Relaxed structures from a DFT study of the aqueous cleavage of the Si-O bond of Si(OSiH3)3-OH (a cluster model of SiO2) by H3PO4 with H3O⁺; 3 further explicit waters, its parts already together

They can include metastable forms and fragments. Learned potentials proposed many of the starting structures.

The reactants' complex (22 H, 12 O, 1 P and 4 Si atoms, charge +1, singlet), relaxed in B3LYP-D4 in a continuum of water:
39
pbc="F F F"
Si 2.931 -1.122 -2.905
O 1.757 -0.782 -1.755
Si 0.17 -1.179 -1.603
O -0.292 -1.916 -2.963
Si -0.9 -3.246 -3.734
O -0.057 -2.159 -0.346
Si 0.417 -2.844 1.078
O -0.625 0.231 -1.39
O 2.062 2.626 1.861
P 1.536 1.574 0.95
O 2.743 0.908 0.192
O 0.802 0.375 1.63
O 0.544 2.205 -0.093
O -2.983 0.104 -0.162
O 0.518 4.175 3.122
O -1.766 3.416 2.5
O -1.69 0.717 2.161
H 3.024 -2.587 -3.085
H 2.569 -0.467 -4.181
H 4.193 -0.572 -2.369
H -1.083 -4.345 -2.757
H 0.061 -3.651 -4.784
H -2.2 -2.885 -4.344
H 0.215 -4.307 0.958
H 1.848 -2.557 1.328
H -0.421 -2.319 2.177
H -1.54 0.192 -0.991
H 1.175 3.542 2.625
H 2.471 0.237 -0.484
H -0.185 0.5 1.865
H -3.416 -0.764 -0.214
H 0.058 1.528 -0.654
H -3.655 0.746 -0.448
H 0.665 4.066 4.079
H -0.474 3.85 2.895
H -1.792 2.427 2.414
H -2.439 3.647 3.16
H -2.016 0.18 2.9
H -2.225 0.456 1.37

The products' complex (22 H, 12 O, 1 P and 4 Si atoms, charge +1, singlet), relaxed in B3LYP-D4 in a continuum of water:
39
pbc="F F F"
Si 0.729 -1.485 -3.643
O 0.277 -1.468 -2.036
Si -0.499 -0.477 -1.014
O -0.88 -1.299 0.306
Si -2.002 -1.781 1.42
O -1.768 0.188 -1.74
Si -2.729 1.528 -1.895
O 1.003 -1.463 3.167
O 1.898 2.648 0.19
P 1.572 1.152 0.488
O 0.83 1.033 1.861
O 2.799 0.318 0.457
O 0.518 0.755 -0.613
O -1.331 2.355 1.936
O -0.259 4.129 0.08
O 2.638 -2.117 1.314
O 1.415 -3.56 -0.419
H 1.364 -0.191 -3.979
H -0.471 -1.702 -4.48
H 1.686 -2.601 -3.796
H -2.067 -0.782 2.509
H -3.322 -1.882 0.753
H -1.59 -3.099 1.943
H -1.878 2.707 -2.187
H -3.468 1.742 -0.629
H -3.666 1.276 -3.01
H 0.882 -0.533 2.879
H 1.098 3.266 0.124
H 1.994 -1.96 2.101
H 1.396 -1.414 4.053
H -0.078 1.536 1.93
H -1.134 3.042 1.259
H -2.093 1.859 1.597
H -0.158 5.055 0.353
H -0.658 4.161 -0.806
H 2.764 -1.191 0.914
H 2.161 -2.703 0.616
H 2.028 -4.097 -0.948
H 0.995 -2.945 -1.053

An intermediate (22 H, 12 O, 1 P and 4 Si atoms, charge +1, singlet), relaxed in B3LYP-D4 in a continuum of water:
39
pbc="F F F"
Si 2.897 2.522 1.464
O 1.372 1.928 1.707
Si 0.444 0.76 1.04
O 0.3 -0.741 1.636
Si 0.939 -2.196 2.045
O -0.671 1.224 -0.088
Si -0.85 2.459 -1.179
O -0.871 1.219 2.449
O 3.379 -0.663 -1.544
P 1.81 -0.613 -1.338
O 1.249 0.104 -2.62
O 1.197 -1.957 -1.125
O 1.7 0.353 -0.148
O -1.036 -0.769 -3.669
O -1.292 -2.308 -1.532
O -2.741 -0.689 2.699
O -2.654 -0.773 -0.074
H 3.91 1.458 1.656
H 3.098 3.584 2.477
H 3.027 3.104 0.109
H 0.835 -2.336 3.518
H 0.154 -3.274 1.404
H 2.365 -2.284 1.657
H 0.473 3.014 -1.54
H -1.535 1.912 -2.37
H -1.682 3.521 -0.566
H -1.277 2.1 2.398
H 3.678 -1.218 -2.285
H 0.402 -0.255 -3.02
H -0.3 -2.213 -1.279
H -0.986 -1.159 -4.558
H -1.667 -0.033 -3.737
H -1.608 0.555 2.567
H -1.344 -1.816 -2.405
H -1.858 -1.742 -0.86
H -3.594 -0.434 3.087
H -2.423 -1.427 3.245
H -2.077 0.018 -0.113
H -2.759 -0.935 0.891
